Relaxed structures: P-4m2 Si3Ge(112) [diamond structure (110)] on I-42d CuGaS2(110)

2 cells of Si3Ge(112) on 2 of CuGaS2(110), with [11-1] along [1-10]; the film is strained by −3.2% and −4.4% in the plane and +2.8% along its normal. The learned potential PET-MAD placed the film on the substrate, for up to three pairs of terminations. DFT then relaxed up to 6 Å on each side of the interface, with the rest of the substrate held and the rest of the film rigid, and the same atoms of each slab alone.

The strained slab of P-4m2 Si3Ge(112) [diamond structure (110)] alone (Ge24H8Si72), relaxed in r2SCAN+rVV10:
104
Lattice="4.3727 6.0972 0 -8.5019 6.0972 0 0 0 38.4" pbc="T T F"
Ge -7.344 5.519 7.425
Ge 0.962 8.118 7.422
Si -1.091 5.059 7.609
Si -5.051 8.536 7.596
Si -1.384 2.836 8.328
Si 0.925 5.889 8.332
Si -5.263 6.363 8.303
Si -3.014 9.439 8.354
Si -1.676 5.963 9.745
Si -6.089 8.773 9.75
Si -3.804 2.848 9.79
Si -3.869 11.726 9.789
Ge 0.175 1.917 9.851
Si 2.401 4.994 9.888
Ge -3.916 5.212 9.864
Si -1.675 8.283 9.872
Ge -0.764 5.125 11.815
Ge -5.025 8.147 11.82
Si 1.455 8.156 11.832
Si -2.818 11.175 11.833
Si -0.735 2.766 11.893
Si -5 5.812 11.898
Si 1.462 5.843 11.863
Si -2.781 8.879 11.86
Si 0.295 2.036 13.845
Si -3.956 5.084 13.845
Si 0.449 8.881 13.832
Si -3.801 11.93 13.832
Ge 2.487 5.096 13.857
Si -1.777 5.814 13.869
Ge -1.764 8.145 13.857
Si -6.028 8.863 13.869
Si -0.71 2.777 15.823
Si -0.743 5.077 15.836
Si -4.961 5.825 15.823
Si -4.994 8.126 15.836
Ge 1.45 8.138 15.849
Ge -2.801 11.187 15.849
Si 1.436 5.807 15.861
Si -2.815 8.855 15.861
Ge 0.291 2.034 17.84
Ge -3.96 5.082 17.84
Si 2.471 5.07 17.828
Si -1.747 5.818 17.815
Si -1.78 8.119 17.828
Si -5.998 8.867 17.815
Si 0.399 8.848 17.853
Si -3.852 11.897 17.853
Si -0.76 2.744 19.845
Ge -0.747 5.075 19.832
Si -5.011 5.792 19.845
Si 1.466 5.811 19.807
Ge -4.998 8.124 19.832
Si 1.433 8.111 19.82
Si -2.785 8.86 19.807
Si -2.818 11.16 19.82
Si 0.274 2.007 21.812
Si -3.977 5.056 21.812
Ge 2.467 5.068 21.824
Si -1.798 5.785 21.837
Ge -1.784 8.117 21.824
Si -6.049 8.834 21.837
Si 0.429 8.852 21.799
Si -3.822 11.901 21.799
Si -0.73 2.748 23.79
Si -0.763 5.049 23.804
Si -4.981 5.797 23.79
Si 1.416 5.778 23.828
Si -5.014 8.097 23.804
Ge 1.429 8.11 23.816
Si -2.835 8.827 23.828
Ge -2.822 11.158 23.816
Ge 0.283 2.011 25.799
Ge -3.968 5.059 25.799
Si 2.455 5.057 25.79
Si -1.76 5.809 25.771
Si -1.796 8.106 25.79
Si 0.384 8.825 25.817
Si -6.011 8.858 25.771
Si -3.867 11.873 25.817
Si -0.766 2.731 27.794
Ge -0.763 5.071 27.789
Si -5.016 5.78 27.794
Si 1.462 5.803 27.767
Ge -5.014 8.12 27.789
Si 1.424 8.105 27.772
Si -2.789 8.851 27.767
Si -2.826 11.153 27.772
Si 0.262 2.001 29.755
Si -3.989 5.05 29.755
Ge 2.475 5.072 29.78
Si -1.815 5.792 29.787
Ge -1.776 8.121 29.78
Si -6.066 8.84 29.787
Si 0.442 8.847 29.753
Si -3.809 11.896 29.753
H -0.508 2.52 30.925
H -1.04 5.234 30.934
H -4.759 5.568 30.925
H -5.29 8.283 30.934
H 1.209 8.307 30.915
H -3.042 11.356 30.915
H 1.693 5.666 30.959
H -2.558 8.715 30.959
